Relaxed structures from a DFT study of interstitial H in amorphous In-Ga oxide (In:Ga = 2:1)

They can include metastable forms and reference structures, such as a clean host or a free molecule. Learned potentials proposed many of the starting structures, and made any amorphous part.

A periodic cell (Ga24HIn48O108, charge +1), relaxed in HSE06:
181
Lattice="13.2072 0 0 0 13.2072 0 0 0 13.2072" pbc="T T T"
H 8.839 4.051 0.021
O 4.31 11.993 0.067
O 4.816 7.697 0.201
Ga 1.546 0.312 0.346
O 12.981 0.901 0.286
O 12.857 3.831 0.323
O 0.697 8.979 0.34
O 9.685 11.391 0.262
In 5.412 5.697 0.357
In 1.558 5.125 0.51
O 3.792 4.168 0.633
Ga 11.369 4.774 0.891
O 6.652 9.748 0.916
In 11.204 12.81 0.88
O 10.01 1.273 1.071
In 7.812 11.45 1.194
In 6.944 2.856 1.391
O 12.078 6.433 1.396
O 2.277 6.877 1.436
Ga 3.495 11.253 1.466
O 1.754 11.961 1.485
O 6.706 4.868 1.711
In 0.116 10.55 1.677
O 5.189 1.733 1.812
O 8.753 7.431 1.782
O 3.51 9.456 1.829
O 1.831 1.343 1.998
In 13.087 2.483 2.024
In 3.342 2.878 2.275
O 1.414 4.025 2.325
In 5.499 8.835 2.259
O 11.221 3.832 2.49
O 11.948 11.764 2.518
O 7.106 12.685 2.729
O 8.84 10.523 2.832
Ga 9.323 8.826 2.854
In 9.971 1.942 3.102
O 8.015 2.623 3.131
In 7.674 6.174 3.052
Ga 11.611 6.771 3.099
O 5.684 6.992 3.089
O 3.94 12.125 3.097
O 11.936 1.271 3.181
In 2.359 8.216 3.186
O 0.629 9.289 3.198
Ga 2.347 0.042 3.254
O 11.09 8.519 3.271
In 5.548 0.547 3.536
O 3.515 1.339 4.025
O 3.645 4.104 3.968
O 6.107 9.835 4.026
O 10.151 5.943 4.064
In 1.46 5.097 4.16
O 12.851 6.184 4.287
In 8.163 11.831 4.304
O 8.42 7.985 4.375
O 1.046 12.779 4.444
In 12.016 12.779 4.387
O 9.693 0.044 4.461
In 4.79 5.8 4.524
O 2.849 6.672 4.474
In 12.502 9.266 4.746
O 3.256 9.503 4.703
O 0.109 3.464 4.774
In 11.415 4.333 4.799
O 6.998 5.262 4.842
O 5.926 2.069 5.028
In 4.659 11.056 4.966
O 9.906 2.925 5.153
In 7.768 3.187 5.168
Ga 7.073 8.961 5.334
O 6.349 12.604 5.314
Ga 9.822 7.217 5.38
O 11.61 10.959 5.385
In 3.983 2.787 5.605
O 0.805 8.351 5.93
O 8.273 10.309 5.886
O 11.174 8.206 6.094
In 1.87 0.2 6.197
Ga 2.49 9 6.248
O 3.711 12.545 6.192
O 11.886 0.539 6.306
O 4.493 4.846 6.439
O 6.344 7.62 6.368
In 9.832 0.69 6.476
O 2.163 2.223 6.502
Ga 0.748 3.366 6.482
O 1.363 5.139 6.472
Ga 6.198 0.86 6.566
Ga 7.242 5.961 6.729
O 7.944 1.526 6.801
O 8.992 6.529 6.846
O 5.447 10.311 6.849
O 11.719 5.254 6.852
In 12.981 6.921 6.966
In 10.447 10.308 6.982
O 7.451 4.068 7.113
O 2.166 10.419 7.388
O 4.935 2.107 7.464
In 2.944 5.988 7.455
O 3.592 7.995 7.459
In 7.335 11.316 7.582
O 9.375 12.046 7.615
O 12.855 2.896 7.861
O 0.932 12.916 7.943
In 4.023 11.526 7.975
O 12.29 10.207 8.13
O 5.978 12.859 8.059
In 12.427 0.923 8.275
In 5.494 4.087 8.263
In 5.575 8.54 8.252
Ga 0.636 11.138 8.269
Ga 11.827 4.294 8.441
O 10.156 1.514 8.521
In 8.552 2.907 8.526
O 6.567 5.992 8.521
O 1.385 7.119 8.547
In 9.995 6.79 8.598
O 9.968 8.951 8.618
O 7.287 9.575 8.699
O 11.976 7.285 8.87
O 10.082 4.444 9.026
O 3.876 5.225 9.104
In 2.475 8.84 9.329
In 5.083 1.106 9.388
O 4.218 9.978 9.399
O 6.609 2.629 9.501
Ga 11.724 9.159 9.573
O 3.452 12.766 9.637
O 11.969 12.79 9.746
O 1.31 10.474 9.821
O 12.746 4.829 9.946
In 9.895 13.162 9.995
In 8.724 9.82 10.121
O 8.305 11.901 10.207
O 5.539 7.606 10.348
O 3.748 2.432 10.406
In 0.392 6.702 10.351
O 0.327 1.688 10.542
In 7.179 6.136 10.506
Ga 4.122 6.359 10.531
O 9.349 6.535 10.569
In 2.289 0.953 10.704
O 10.705 10.298 10.729
O 8.077 4.251 10.765
Ga 9.889 4.673 11.025
O 2.654 7.387 10.988
O 12.891 8.632 10.973
O 5.556 0.035 11.082
O 8.61 1.443 11.112
In 4.176 11.278 11.194
Ga 7.258 2.688 11.334
Ga 12.647 0.249 11.434
O 6.131 10.594 11.391
In 13.106 3.492 11.485
Ga 7.05 12.227 11.479
O 10.904 3.19 11.569
O 4.853 5.064 11.61
In 0.729 10.41 11.777
O 1.118 12.618 11.788
O 10.871 0.325 11.934
O 1.925 4.082 11.917
O 8.419 8.965 11.937
Ga 3.725 3.514 11.963
O 2.779 10.039 12.126
In 6.34 8.733 12.281
O 0.266 6.305 12.383
Ga 9.867 1.861 12.497
O 7.147 6.626 12.531
O 5.902 2.616 12.567
Ga 10.7 10.207 12.552
O 2.981 1.236 12.723
O 10.05 5.321 12.915
In 9.177 7.259 12.898
O 12.339 11.106 12.993
In 5.124 0.679 13.099
In 2.782 8.237 13.131
O 7.138 12.955 13.143
O 8.487 3.139 13.187
Ga 12.6 7.695 13.191
O 10.93 8.464 13.151

A periodic cell (Ga24HIn48O108, charge +1), relaxed in r2SCAN:
181
Lattice="13.2072 0 0 0 13.2072 0 0 0 13.2072" pbc="T T T"
O 4.317 11.991 0.002
O 12.926 0.841 0.12
Ga 12.589 7.646 0.068
Ga 1.525 0.356 0.291
O 4.801 7.731 0.282
O 12.921 3.808 0.409
In 5.408 5.736 0.417
O 0.69 8.949 0.35
O 9.752 11.405 0.358
In 1.628 5.11 0.52
O 3.812 4.215 0.679
Ga 11.354 4.72 0.825
In 11.268 12.8 0.924
O 6.501 9.942 0.967
O 9.968 1.189 1.11
In 6.928 2.874 1.212
In 7.854 11.528 1.185
O 12.024 6.378 1.431
Ga 3.508 11.257 1.404
O 2.287 6.868 1.499
O 1.772 12.017 1.477
O 5.252 1.742 1.745
O 6.787 4.87 1.708
In 0.154 10.54 1.657
O 8.721 7.483 1.806
O 3.473 9.481 1.842
O 1.793 1.404 1.958
In 13.135 2.643 2.26
In 3.389 2.917 2.296
In 5.479 8.872 2.311
O 1.471 4.103 2.402
O 11.116 3.813 2.466
O 11.981 11.705 2.561
O 7.302 12.905 2.699
H 8.648 3.736 2.812
Ga 9.284 8.874 2.896
O 8.834 10.578 2.857
O 8.179 2.913 3.028
O 3.988 12.148 3.033
O 12.019 1.182 3.106
In 10.044 1.798 3.122
In 7.656 6.244 3.115
Ga 11.515 6.74 3.113
O 5.65 6.98 3.074
Ga 2.363 0.057 3.177
In 2.374 8.219 3.205
O 0.63 9.273 3.197
O 11.051 8.505 3.289
In 5.576 0.546 3.473
O 3.558 1.37 3.944
O 3.705 4.153 3.993
O 6.16 9.911 4.027
O 10.039 5.937 4.095
In 1.458 5.167 4.211
O 12.755 6.148 4.322
In 8.163 11.858 4.339
O 8.371 8.074 4.435
In 12.119 12.742 4.409
O 1.121 12.751 4.415
O 9.743 0.066 4.481
In 4.813 5.871 4.628
O 2.853 6.72 4.58
O 0.04 3.424 4.699
In 12.497 9.239 4.734
O 3.285 9.501 4.702
In 11.37 4.38 4.887
O 7.021 5.23 4.896
In 4.657 11.082 4.937
O 6.037 2.095 4.957
O 9.908 2.872 5.157
O 6.321 12.629 5.229
In 7.796 3.208 5.353
Ga 9.763 7.272 5.407
O 11.626 10.949 5.391
Ga 6.988 9.089 5.481
In 4.032 2.781 5.577
O 0.803 8.309 5.915
O 8.305 10.389 5.987
O 11.191 8.172 6.096
In 1.88 0.161 6.211
Ga 2.479 8.984 6.234
O 3.766 12.574 6.177
O 12.035 0.552 6.295
O 6.249 7.566 6.264
O 2.168 2.207 6.421
Ga 0.721 3.304 6.417
O 1.313 5.092 6.427
Ga 6.231 0.814 6.539
In 9.952 0.781 6.476
O 4.477 4.821 6.489
Ga 7.218 5.975 6.764
O 5.562 10.233 6.786
O 7.974 1.497 6.858
O 11.648 5.238 6.925
O 8.958 6.552 6.87
In 12.906 6.945 7.006
In 10.493 10.347 7.009
O 7.513 4.094 7.274
O 2.173 10.46 7.315
O 4.977 2.057 7.387
In 2.877 5.956 7.46
O 3.552 7.968 7.459
O 9.503 12.138 7.696
O 12.87 2.924 7.844
In 7.462 11.286 7.832
In 4.086 11.471 7.926
O 6.019 12.809 8.039
O 1.006 12.949 8.014
O 12.377 10.161 8.121
In 5.449 4.108 8.307
In 5.559 8.415 8.271
Ga 0.68 11.158 8.296
In 12.491 0.949 8.353
O 10.323 1.569 8.464
Ga 11.854 4.296 8.533
O 6.425 6.112 8.487
O 1.331 7.082 8.54
O 10.022 8.984 8.55
In 8.555 2.787 8.72
In 9.936 6.773 8.652
O 7.312 9.402 8.703
O 11.933 7.221 8.95
O 3.793 5.213 9.139
In 5.061 1.094 9.346
O 10.137 4.528 9.253
In 2.455 8.795 9.315
O 4.225 9.926 9.343
O 6.477 2.711 9.538
Ga 11.736 9.143 9.566
O 3.467 12.725 9.57
O 12.011 12.676 9.739
O 1.428 10.513 9.824
In 9.897 13.019 9.84
O 12.839 4.748 10.019
O 8.257 11.735 10.078
In 8.725 9.49 10.196
O 3.67 2.412 10.291
In 0.392 6.663 10.403
O 8.969 7.127 10.445
O 5.43 7.616 10.418
O 0.251 1.634 10.481
In 7.067 6.194 10.524
In 2.247 0.904 10.614
O 8.615 1.568 10.637
Ga 4.05 6.334 10.575
O 10.673 10.223 10.738
O 8.05 4.351 10.775
O 12.96 8.647 10.918
O 2.581 7.369 11.017
O 5.571 13.197 11.013
In 4.118 11.252 11.131
Ga 9.864 4.441 11.19
Ga 7.228 2.715 11.336
O 6.072 10.533 11.323
Ga 12.582 0.179 11.449
Ga 7.035 12.12 11.387
In 13.157 3.393 11.568
O 4.862 5.077 11.635
O 1.15 12.594 11.744
O 10.717 0.227 11.847
O 10.931 3.057 11.762
In 0.728 10.4 11.756
Ga 3.801 3.425 11.943
O 1.983 4.025 11.945
O 8.445 9.207 12.23
O 2.776 10.04 12.176
O 5.677 2.642 12.415
O 0.292 6.291 12.45
In 6.323 8.789 12.385
Ga 9.768 1.713 12.491
O 7.124 6.714 12.583
Ga 10.656 10.201 12.57
O 2.978 1.255 12.665
O 10.218 5.462 12.725
O 8.303 2.797 12.934
In 9.156 7.313 12.9
In 5.131 0.654 13.017
O 12.342 11.107 12.974
O 7.208 12.956 13.007
In 2.758 8.228 13.163
O 10.953 8.457 13.166

A periodic cell (Ga24HIn48O108, charge +1), relaxed in HSE06:
181
Lattice="13.2072 0 0 0 13.2072 0 0 0 13.2072" pbc="T T T"
O 4.345 11.96 0.04
Ga 12.596 7.641 0.051
Ga 1.52 0.289 0.314
O 12.936 0.874 0.256
O 12.919 3.835 0.34
O 4.798 7.729 0.257
In 5.409 5.745 0.39
O 0.683 8.947 0.355
O 9.725 11.372 0.363
In 1.635 5.108 0.527
O 3.841 4.2 0.682
Ga 11.358 4.735 0.802
In 11.243 12.734 0.911
O 6.547 9.866 0.996
O 10.05 1.184 1.183
In 6.908 2.879 1.189
In 7.829 11.494 1.195
O 12.033 6.38 1.413
Ga 3.498 11.243 1.429
O 2.281 6.873 1.465
O 1.757 11.957 1.471
O 5.256 1.729 1.74
O 6.79 4.875 1.667
In 0.138 10.517 1.673
O 8.733 7.458 1.811
O 3.482 9.462 1.857
O 1.843 1.343 1.965
In 13.113 2.5 2.026
In 3.374 2.886 2.274
In 5.465 8.865 2.333
O 11.122 3.791 2.397
O 1.435 4.021 2.359
O 12.011 11.743 2.566
O 7.249 12.842 2.703
H 8.659 3.715 2.765
Ga 9.3 8.856 2.892
O 8.816 10.551 2.871
O 8.183 2.904 2.988
In 7.642 6.236 3.095
Ga 11.535 6.729 3.099
O 5.651 6.975 3.084
O 3.97 12.129 3.06
Ga 2.381 0.046 3.224
O 12.065 1.267 3.24
In 10.089 1.831 3.166
In 2.354 8.207 3.201
O 0.622 9.266 3.213
O 11.064 8.491 3.282
In 5.568 0.54 3.478
O 3.575 1.356 3.964
O 3.683 4.106 3.971
O 10.08 5.915 4.088
O 6.134 9.876 4.059
In 1.431 5.099 4.18
O 12.779 6.133 4.287
In 8.156 11.864 4.33
O 8.407 8.047 4.432
In 12.138 12.748 4.417
O 9.713 0.078 4.472
O 2.829 6.661 4.492
O 1.133 12.758 4.456
In 4.774 5.813 4.562
In 12.491 9.223 4.75
O 3.279 9.487 4.711
O 0.074 3.462 4.796
O 6.036 2.103 4.946
In 11.409 4.368 4.883
O 7.011 5.248 4.878
In 4.656 11.066 4.978
O 9.897 2.91 5.126
O 6.305 12.635 5.234
In 7.79 3.217 5.316
Ga 9.8 7.231 5.402
Ga 7.061 9.062 5.444
O 11.615 10.937 5.378
In 4.032 2.774 5.573
O 0.806 8.317 5.931
O 8.287 10.41 5.973
O 11.218 8.135 6.087
In 1.891 0.197 6.234
Ga 2.477 8.997 6.247
O 3.74 12.558 6.202
O 11.982 0.519 6.296
O 6.329 7.626 6.339
O 2.183 2.23 6.448
Ga 6.221 0.826 6.537
In 9.916 0.763 6.461
Ga 0.754 3.358 6.493
O 4.474 4.837 6.455
O 1.336 5.141 6.464
O 7.961 1.505 6.826
Ga 7.233 5.984 6.761
O 5.517 10.292 6.846
O 11.681 5.229 6.925
O 8.987 6.522 6.864
In 12.935 6.931 7.008
In 10.496 10.397 7.018
O 7.521 4.085 7.229
O 4.97 2.067 7.383
O 2.178 10.448 7.353
In 2.903 5.987 7.465
O 3.567 7.984 7.457
O 9.459 12.153 7.686
In 7.434 11.307 7.809
O 12.892 2.923 7.897
In 4.073 11.499 7.963
O 0.969 12.953 8
O 12.357 10.219 8.136
O 6.016 12.845 8.052
In 12.45 0.948 8.306
In 5.449 4.119 8.271
In 5.563 8.48 8.265
Ga 0.69 11.162 8.297
O 10.309 1.607 8.4
Ga 11.841 4.298 8.533
O 6.445 6.055 8.481
O 10.024 9.011 8.523
In 9.951 6.802 8.637
O 1.349 7.121 8.553
In 8.52 2.781 8.658
O 7.302 9.466 8.728
O 11.94 7.251 8.929
O 3.8 5.214 9.125
O 10.137 4.55 9.26
In 2.456 8.824 9.327
In 5.058 1.114 9.365
O 4.208 9.949 9.375
O 6.441 2.751 9.528
Ga 11.739 9.158 9.554
O 3.452 12.733 9.613
O 1.393 10.515 9.839
O 11.927 12.781 9.751
In 9.839 13.114 9.846
O 12.85 4.79 9.994
O 8.28 11.755 10.114
In 8.739 9.513 10.179
O 3.663 2.394 10.332
In 0.396 6.699 10.391
O 8.959 7.147 10.399
O 5.452 7.61 10.363
O 8.579 1.596 10.495
O 0.273 1.662 10.542
In 7.086 6.201 10.495
Ga 4.067 6.352 10.546
In 2.243 0.897 10.665
O 10.678 10.2 10.742
O 8.039 4.363 10.827
O 12.951 8.655 10.918
O 2.61 7.392 11.007
O 5.573 13.191 11.016
Ga 9.856 4.435 11.175
In 4.125 11.243 11.166
Ga 7.242 2.7 11.309
Ga 12.548 0.243 11.444
O 6.066 10.522 11.358
Ga 7.031 12.108 11.395
In 13.204 3.461 11.521
O 4.858 5.1 11.628
O 10.935 3.072 11.771
In 0.699 10.402 11.772
O 1.044 12.603 11.768
O 10.715 0.27 11.906
Ga 3.836 3.46 11.932
O 2.014 4.029 11.966
O 8.468 9.192 12.208
O 2.747 10.058 12.186
O 5.691 2.628 12.407
O 0.311 6.3 12.426
In 6.346 8.781 12.396
Ga 9.86 1.765 12.62
O 7.125 6.729 12.555
Ga 10.621 10.162 12.568
O 2.968 1.155 12.679
O 10.206 5.462 12.709
O 8.292 2.686 12.922
In 9.152 7.302 12.898
In 5.131 0.634 13.019
O 12.309 11.069 13.007
O 7.184 12.917 13.024
In 2.759 8.235 13.149
O 10.948 8.428 13.157

A periodic cell (Ga24HIn48O108, charge +1), relaxed in r2SCAN:
181
Lattice="13.2072 0 0 0 13.2072 0 0 0 13.2072" pbc="T T T"
O 4.293 12.05 0.003
O 12.922 0.859 0.108
Ga 12.589 7.691 0.062
In 5.39 5.638 0.201
Ga 1.536 0.404 0.267
O 4.801 7.667 0.287
O 12.948 3.819 0.401
O 0.691 8.992 0.359
O 9.764 11.438 0.386
In 1.636 5.111 0.504
O 3.762 4.22 0.63
Ga 11.397 4.756 0.802
O 6.473 9.909 0.909
In 11.229 12.901 0.967
O 9.889 1.276 1.11
In 7.846 11.473 1.161
In 7.048 2.925 1.42
O 12.05 6.413 1.425
Ga 3.505 11.264 1.392
O 2.262 6.883 1.519
O 1.775 12.049 1.468
In 0.146 10.596 1.659
O 5.319 1.786 1.755
O 6.556 4.951 1.776
O 3.473 9.48 1.833
O 1.805 1.434 1.933
O 8.762 7.249 1.854
In 5.474 8.83 2.245
In 13.156 2.675 2.295
In 3.427 2.955 2.294
O 1.498 4.123 2.41
O 11.203 3.896 2.473
H 5.793 6.186 2.506
O 11.953 11.741 2.558
O 7.286 12.837 2.678
O 8.751 10.445 2.833
Ga 9.215 8.732 2.902
O 11.938 1.226 3.041
O 3.983 12.149 3.027
In 10.005 2.043 3.088
O 8.251 3.299 3.117
In 8.114 5.647 3.112
Ga 11.572 6.719 3.124
O 5.603 6.944 3.116
Ga 2.357 0.078 3.159
In 2.35 8.232 3.219
O 0.591 9.278 3.174
O 11.004 8.448 3.34
In 5.579 0.519 3.458
O 3.565 1.386 3.907
O 3.742 4.183 4.011
O 6.087 9.787 4.005
In 1.513 5.168 4.223
O 10.088 5.903 4.154
O 12.79 6.128 4.343
In 8.214 11.839 4.305
O 1.082 12.811 4.386
In 12.053 12.804 4.388
O 9.723 0.112 4.453
O 8.376 8.012 4.464
O 2.881 6.747 4.619
O 0.073 3.392 4.7
In 12.467 9.275 4.718
O 3.224 9.544 4.694
In 4.853 5.899 4.773
O 6.041 2.056 4.941
O 7.031 5.218 4.917
In 4.67 11.059 4.92
In 11.431 4.372 4.965
O 9.962 2.874 5.228
O 6.332 12.587 5.209
In 7.809 3.179 5.337
Ga 9.78 7.295 5.43
Ga 7.009 9.012 5.419
O 11.593 10.981 5.378
In 4.041 2.756 5.565
O 0.783 8.334 5.896
O 8.279 10.357 5.951
O 11.199 8.198 6.125
In 1.858 0.127 6.205
O 6.199 7.51 6.22
Ga 2.457 9.002 6.233
O 3.75 12.551 6.153
O 12.018 0.547 6.311
O 2.185 2.17 6.426
Ga 0.751 3.275 6.423
O 1.32 5.066 6.421
Ga 6.237 0.785 6.52
In 9.935 0.787 6.47
O 4.456 4.778 6.524
Ga 7.242 5.948 6.766
O 5.541 10.212 6.784
O 7.965 1.488 6.854
O 8.961 6.572 6.889
O 11.662 5.286 6.953
In 12.9 7.001 7.029
In 10.501 10.359 7.021
O 7.519 4.078 7.279
O 2.154 10.464 7.336
O 4.989 2.032 7.371
In 2.852 5.967 7.445
O 3.537 7.974 7.443
O 9.478 12.126 7.681
O 12.843 2.925 7.821
In 7.449 11.25 7.788
In 4.089 11.461 7.911
O 6.017 12.784 8.023
O 0.998 12.966 8.034
O 12.377 10.168 8.141
In 5.545 8.418 8.245
In 5.425 4.086 8.32
Ga 0.672 11.175 8.326
In 12.462 0.951 8.37
O 10.284 1.547 8.498
Ga 11.871 4.313 8.539
O 6.404 6.111 8.465
O 1.321 7.102 8.542
O 10.024 9.003 8.569
In 8.539 2.794 8.741
In 9.955 6.788 8.658
O 7.311 9.376 8.698
O 11.94 7.251 8.98
O 3.761 5.22 9.107
O 10.151 4.543 9.249
In 5.056 1.076 9.329
In 2.453 8.809 9.311
O 4.224 9.918 9.341
O 6.468 2.699 9.538
Ga 11.73 9.166 9.599
O 3.465 12.701 9.554
O 1.426 10.519 9.845
O 11.994 12.662 9.756
In 9.882 13.013 9.866
O 12.844 4.757 10.028
O 8.251 11.726 10.077
O 3.613 2.393 10.187
In 8.716 9.498 10.208
In 0.393 6.676 10.417
O 8.984 7.125 10.447
O 5.425 7.602 10.418
In 2.212 0.881 10.546
O 0.213 1.623 10.463
In 7.089 6.196 10.467
Ga 4.025 6.329 10.535
O 8.581 1.58 10.719
O 8.054 4.342 10.74
O 10.655 10.233 10.77
O 2.581 7.38 11.014
O 12.949 8.663 10.957
O 5.562 13.194 11.008
In 4.117 11.272 11.132
Ga 9.867 4.466 11.178
O 6.059 10.529 11.312
Ga 7.171 2.75 11.365
Ga 7.023 12.116 11.376
Ga 12.558 0.17 11.473
O 4.832 5.004 11.507
In 13.143 3.377 11.564
O 1.162 12.613 11.742
O 10.905 3.075 11.776
In 0.746 10.416 11.78
O 10.694 0.255 11.868
Ga 3.729 3.327 11.894
O 1.957 4.038 11.896
O 8.399 9.174 12.237
O 2.801 10.048 12.2
In 6.284 8.75 12.328
O 5.589 2.647 12.359
Ga 9.692 1.749 12.474
O 0.305 6.328 12.463
O 7.123 6.658 12.538
O 2.976 1.318 12.607
Ga 10.69 10.246 12.602
O 10.236 5.484 12.715
In 9.148 7.311 12.917
In 5.18 0.684 13.029
O 8.217 2.872 12.973
O 12.354 11.162 12.968
O 7.212 12.931 13.002
In 2.751 8.228 13.179
O 10.938 8.492 13.2

A periodic cell (Ga24HIn48O108, charge +1), relaxed in HSE06:
181
Lattice="13.2072 0 0 0 13.2072 0 0 0 13.2072" pbc="T T T"
O 4.314 12.023 0.041
Ga 12.595 7.684 0.051
O 12.943 0.903 0.235
In 5.381 5.672 0.208
O 4.794 7.683 0.25
Ga 1.538 0.345 0.293
O 12.956 3.855 0.317
O 0.679 8.994 0.362
O 9.729 11.402 0.367
In 1.648 5.112 0.508
O 3.788 4.215 0.648
Ga 11.392 4.761 0.742
O 6.546 9.822 0.94
In 11.187 12.85 0.927
O 9.918 1.266 1.133
In 7.829 11.447 1.177
In 7.007 2.955 1.419
O 12.05 6.401 1.395
Ga 3.489 11.252 1.417
O 2.258 6.89 1.477
O 1.758 12 1.472
In 0.12 10.58 1.673
O 5.317 1.778 1.763
O 6.561 4.986 1.77
O 3.482 9.465 1.845
O 1.849 1.379 1.943
O 8.784 7.225 1.86
In 13.122 2.543 2.04
In 3.394 2.915 2.273
In 5.465 8.847 2.276
O 11.19 3.867 2.365
O 1.448 4.045 2.366
H 5.837 6.226 2.504
O 11.964 11.789 2.541
O 7.231 12.776 2.691
O 8.758 10.429 2.845
Ga 9.242 8.72 2.895
In 10.027 2.081 3.077
O 8.235 3.309 3.1
In 8.147 5.612 3.103
Ga 11.574 6.685 3.095
O 5.54 6.95 3.106
O 3.961 12.126 3.055
Ga 2.36 0.056 3.199
O 11.957 1.306 3.151
In 2.335 8.212 3.209
O 0.595 9.284 3.189
O 11.027 8.419 3.328
In 5.563 0.508 3.47
O 3.571 1.356 3.935
O 3.697 4.109 3.994
O 6.08 9.775 4.041
O 10.104 5.867 4.136
In 1.461 5.09 4.198
O 12.785 6.093 4.307
In 8.202 11.837 4.299
O 1.07 12.815 4.414
In 12.034 12.813 4.385
O 9.697 0.103 4.452
O 2.845 6.67 4.524
O 8.427 8.001 4.463
In 4.794 5.795 4.676
In 12.467 9.247 4.729
O 3.239 9.507 4.7
O 0.103 3.423 4.802
O 6.032 2.065 4.938
O 7.004 5.249 4.895
In 11.458 4.347 4.978
In 4.664 11.043 4.963
O 9.947 2.899 5.19
O 6.31 12.598 5.221
In 7.799 3.186 5.314
Ga 9.819 7.252 5.421
Ga 7.08 8.995 5.391
O 11.59 10.96 5.359
In 4.032 2.733 5.572
O 0.793 8.325 5.901
O 8.26 10.383 5.938
O 11.23 8.154 6.113
In 1.854 0.16 6.209
Ga 2.464 8.994 6.24
O 3.708 12.529 6.177
O 11.949 0.523 6.315
O 6.303 7.595 6.323
Ga 6.23 0.801 6.523
In 9.887 0.771 6.459
O 2.194 2.185 6.466
Ga 0.782 3.323 6.505
O 4.46 4.787 6.489
O 1.342 5.109 6.466
O 7.951 1.501 6.827
Ga 7.247 5.965 6.758
O 5.49 10.281 6.844
O 8.996 6.521 6.871
O 11.698 5.271 6.95
In 12.934 6.98 7.03
In 10.504 10.408 7.021
O 7.533 4.072 7.236
O 4.988 2.05 7.381
O 3.559 7.975 7.44
O 2.161 10.424 7.375
In 2.888 5.982 7.459
O 9.437 12.134 7.671
In 7.422 11.278 7.761
O 12.855 2.914 7.875
In 4.064 11.49 7.949
O 6.012 12.821 8.037
O 0.954 12.953 7.998
O 12.357 10.217 8.147
In 5.552 8.488 8.24
In 12.425 0.94 8.327
In 5.45 4.082 8.286
Ga 0.682 11.167 8.315
O 10.234 1.567 8.475
Ga 11.867 4.319 8.541
O 6.429 6.034 8.466
O 10.023 9.027 8.534
In 9.966 6.821 8.631
O 1.343 7.133 8.551
In 8.529 2.822 8.713
O 7.297 9.456 8.725
O 11.945 7.273 8.955
O 3.789 5.206 9.1
O 10.157 4.549 9.246
In 2.455 8.837 9.315
In 5.064 1.086 9.353
O 4.21 9.942 9.372
O 6.492 2.696 9.531
Ga 11.732 9.175 9.579
O 3.45 12.712 9.598
O 11.929 12.761 9.769
O 1.394 10.524 9.856
In 9.843 13.088 9.898
O 12.865 4.8 10
O 8.277 11.755 10.128
O 3.63 2.382 10.227
In 8.731 9.521 10.187
In 7.109 6.202 10.446
In 0.404 6.715 10.404
O 8.973 7.141 10.388
O 5.455 7.602 10.363
O 0.248 1.651 10.511
Ga 4.053 6.346 10.508
In 2.228 0.889 10.612
O 8.057 4.344 10.747
O 8.614 1.595 10.754
O 10.662 10.211 10.764
O 12.944 8.672 10.945
O 2.616 7.402 10.996
O 5.564 13.185 11.019
Ga 9.869 4.468 11.158
In 4.122 11.264 11.165
Ga 7.189 2.752 11.372
O 6.051 10.524 11.358
Ga 7.021 12.105 11.4
Ga 12.55 0.24 11.474
In 13.197 3.441 11.509
O 4.834 5.034 11.522
O 10.911 3.101 11.794
In 0.716 10.421 11.788
O 1.077 12.626 11.769
O 10.725 0.282 11.932
Ga 3.778 3.376 11.884
O 1.999 4.042 11.913
O 8.414 9.149 12.2
O 2.767 10.069 12.207
In 6.307 8.739 12.332
O 5.597 2.632 12.354
O 0.333 6.345 12.438
Ga 9.71 1.787 12.514
O 7.124 6.663 12.517
O 2.972 1.239 12.632
Ga 10.67 10.212 12.592
O 10.233 5.51 12.67
In 9.142 7.307 12.92
In 5.175 0.67 13.036
O 8.204 2.864 13.002
O 12.325 11.132 12.994
O 7.184 12.903 13.031
In 2.748 8.239 13.159
O 10.935 8.47 13.191
